Relaxed crystal structures

CoPd5Te4 (I222), relaxed in r2SCAN:
{"group": "I222", "cell": {"a": 6.434, "b": 10.989, "c": 5.447}, "sites": [["Co", "2a", 0, 0, 0], ["Pd", "2c", 0, 0, 0.5], ["Te", "8k", 0.2372, 0.1445, 0.2144], ["Pd", "8k", 0.6403, 0.108, 0.279]]}

CoPd6Te (Fm-3m), relaxed in r2SCAN:
{"group": "Fm-3m", "cell": {"a": 7.908}, "sites": [["Co", "4a", 0, 0, 0], ["Te", "4b", 0.5, 0.5, 0.5], ["Pd", "24d", 0, 0.25, 0.25]]}

NiPd6Te (Fm-3m), relaxed in PBEsol:
{"group": "Fm-3m", "cell": {"a": 7.809}, "sites": [["Ni", "4a", 0, 0, 0], ["Te", "4b", 0.5, 0.5, 0.5], ["Pd", "24d", 0, 0.25, 0.25]]}

VPd6Te2 (I4mm), relaxed in r2SCAN:
{"group": "I4mm", "cell": {"a": 3.982, "c": 20.697}, "sites": [["V", "2a", 0, 0, 0], ["Pd", "2a", 0, 0, 0.4976], ["Pd", "4b", 0, 0.5, 0.0881], ["Pd", "4b", 0, 0.5, 0.9075], ["Pd", "2a", 0, 0, 0.1966], ["Te", "2a", 0, 0, 0.3238], ["Te", "2a", 0, 0, 0.6805]]}

VCoPd5Te2 (I4mm), relaxed in r2SCAN:
{"group": "I4mm", "cell": {"a": 3.95, "c": 20.48}, "sites": [["V", "2a", 0, 0, 0], ["Co", "2a", 0, 0, 0.4996], ["Pd", "4b", 0, 0.5, 0.0851], ["Pd", "4b", 0, 0.5, 0.9132], ["Pd", "2a", 0, 0, 0.1952], ["Te", "2a", 0, 0, 0.3252], ["Te", "2a", 0, 0, 0.6832]]}

V2Pd7Te2 (Amm2), relaxed in PBEsol:
{"group": "Amm2", "cell": {"a": 3.941, "b": 3.915, "c": 24.156}, "sites": [["V", "2a", 0, 0, 0.036], ["V", "2b", 0.5, 0, 0.9592], ["Pd", "2b", 0.5, 0, 0.5319], ["Pd", "2a", 0, 0, 0.4602], ["Pd", "2b", 0.5, 0, 0.1108], ["Pd", "2a", 0, 0, 0.6115], ["Pd", "2a", 0, 0, 0.8816], ["Pd", "2b", 0.5, 0, 0.3812], ["Pd", "2a", 0, 0, 0.2019], ["Te", "2b", 0.5, 0, 0.6902], ["Te", "2a", 0, 0, 0.3092]]}

Ni2Pd6Te (Immm), relaxed in r2SCAN:
{"group": "Immm", "cell": {"a": 8.393, "b": 8.263, "c": 3.87}, "sites": [["Te", "2a", 0, 0, 0], ["Pd", "8n", 0.3278, 0.3315, 0], ["Ni", "4e", 0.3456, 0, 0], ["Pd", "4g", 0, 0.3417, 0]]}

Ni2Pd6Te (I4/mmm), relaxed in r2SCAN:
{"group": "I4/mmm", "cell": {"a": 3.98, "c": 34.644}, "sites": [["Pd", "2a", 0, 0, 0], ["Pd", "2b", 0, 0, 0.5], ["Ni", "8g", 0, 0.5, 0.0488], ["Pd", "4e", 0, 0, 0.0959], ["Pd", "4e", 0, 0, 0.404], ["Pd", "8g", 0, 0.5, 0.1532], ["Pd", "4e", 0, 0, 0.2169], ["Te", "4e", 0, 0, 0.2945]]}

TiNiPd6Te (I4/mmm), relaxed in r2SCAN:
{"group": "I4/mmm", "cell": {"a": 3.945, "c": 36.059}, "sites": [["Ni", "2a", 0, 0, 0], ["Ni", "2b", 0, 0, 0.5], ["Pd", "8g", 0, 0.5, 0.048], ["Ti", "4e", 0, 0, 0.0997], ["Pd", "4e", 0, 0, 0.3994], ["Pd", "8g", 0, 0.5, 0.1533], ["Pd", "4e", 0, 0, 0.2178], ["Te", "4e", 0, 0, 0.2935]]}

Ni2Pd11InTe4 (P4/mmm), relaxed in PBEsol:
{"group": "P4/mmm", "cell": {"a": 4.018, "c": 19.663}, "sites": [["Ni", "1a", 0, 0, 0], ["Ni", "1c", 0.5, 0.5, 0], ["Pd", "4i", 0, 0.5, 0.0814], ["Te", "2h", 0.5, 0.5, 0.1731], ["Pd", "2g", 0, 0, 0.1846], ["Te", "2g", 0, 0, 0.3156], ["Pd", "4i", 0, 0.5, 0.3999], ["Pd", "1b", 0, 0, 0.5], ["In", "1d", 0.5, 0.5, 0.5]]}

NiPd6InTe (I4/mmm), relaxed in PBEsol:
{"group": "I4/mmm", "cell": {"a": 4.011, "c": 35.121}, "sites": [["Ni", "2a", 0, 0, 0], ["Ni", "2b", 0, 0, 0.5], ["Pd", "8g", 0, 0.5, 0.0451], ["In", "4e", 0, 0, 0.101], ["Pd", "4e", 0, 0, 0.3998], ["Pd", "8g", 0, 0.5, 0.1567], ["Pd", "4e", 0, 0, 0.2179], ["Te", "4e", 0, 0, 0.2929]]}

NiPd6InTe (C2/m), relaxed in r2SCAN:
{"group": "C2/m", "cell": {"a": 35.148, "b": 4.044, "c": 4.082, "beta": 93.83}, "sites": [["Ni", "2a", 0, 0, 0], ["Ni", "2d", 0, 0.5, 0.5], ["Pd", "4i", 0.0449, 0, 0.5252], ["Pd", "4i", 0.545, 0, 0.0225], ["In", "4i", 0.1014, 0, 0.0553], ["Pd", "4i", 0.6007, 0, 0.5543], ["Pd", "4i", 0.1573, 0, 0.5858], ["Pd", "4i", 0.6567, 0, 0.0873], ["Pd", "4i", 0.2204, 0, 0.1094], ["Te", "4i", 0.7073, 0, 0.6229]]}
